Relaxed crystal structures

SrGa2O4 (P6322), relaxed in r2SCAN:
{"group": "P6_322", "cell": {"a": 5.232, "c": 8.853}, "sites": [["Sr", "2b", 0, 0, 0.25], ["Ga", "4f", "1/3", "2/3", 0.0463], ["O", "2c", "1/3", "2/3", 0.25], ["O", "6g", 0.3175, 0, 0]]}

BaGa2O4 (P6322), relaxed in r2SCAN:
{"group": "P6_322", "cell": {"a": 5.311, "c": 9.129}, "sites": [["Ba", "2b", 0, 0, 0.25], ["Ga", "4f", "1/3", "2/3", 0.0502], ["O", "2c", "1/3", "2/3", 0.25], ["O", "6g", 0.3314, 0, 0]]}

BaIn2O4 (P21/m), relaxed in r2SCAN:
{"group": "P2_1/m", "cell": {"a": 5.643, "b": 6.49, "c": 6.522, "beta": 105.59}, "sites": [["Ba", "2e", 0.7026, 0.25, 0.4965], ["In", "2a", 0, 0, 0], ["In", "2e", 0.4861, 0.25, -0.0272], ["O", "4f", 0.3951, 0.0062, 0.1918], ["O", "2e", 0.874, 0.25, 0.1649], ["O", "2e", 0.1028, 0.25, 0.8134]]}

SrGa2O4 (P21/m), relaxed in r2SCAN:
{"group": "P2_1/m", "cell": {"a": 5.132, "b": 5.906, "c": 6.049, "beta": 105.59}, "sites": [["Sr", "2e", 0.7031, 0.25, 0.4978], ["Ga", "2a", 0, 0, 0], ["Ga", "2e", 0.4902, 0.25, -0.0241], ["O", "4f", 0.3958, 0.0031, 0.19], ["O", "2e", 0.8812, 0.25, 0.165], ["O", "2e", 0.1101, 0.25, 0.8184]]}

CaGa2O4 (P21/m), relaxed in r2SCAN:
{"group": "P2_1/m", "cell": {"a": 5.082, "b": 5.863, "c": 5.761, "beta": 106.67}, "sites": [["Ca", "2e", 0.6948, 0.25, 0.4961], ["Ga", "2a", 0, 0, 0], ["Ga", "2e", 0.4873, 0.25, -0.0303], ["O", "4f", 0.4008, 0.0032, 0.2038], ["O", "2e", 0.8781, 0.25, 0.1749], ["O", "2e", 0.1001, 0.25, 0.8087]]}

CaGa2O4 (P2/c), relaxed in r2SCAN:
{"group": "P2/c", "cell": {"a": 5.723, "b": 5.885, "c": 5.126, "beta": 106.11}, "sites": [["Ca", "2f", 0.5, 0.8163, 0.25], ["Ga", "2e", 0, 0.1266, 0.25], ["Ga", "2e", 0, 0.6206, 0.25], ["O", "4g", 0.2013, 0.8848, 0.4737], ["O", "4g", 0.1834, 0.3725, 0.4781]]}

BaIn2O4 (P2/c), relaxed in r2SCAN:
{"group": "P2/c", "cell": {"a": 6.509, "b": 6.502, "c": 5.657, "beta": 104.25}, "sites": [["Ba", "2f", 0.5, 0.7962, 0.25], ["In", "2e", 0, 0.1268, 0.25], ["In", "2e", 0, 0.6232, 0.25], ["O", "4g", 0.1877, 0.8816, 0.4668], ["O", "4g", 0.1768, 0.3754, 0.4689]]}
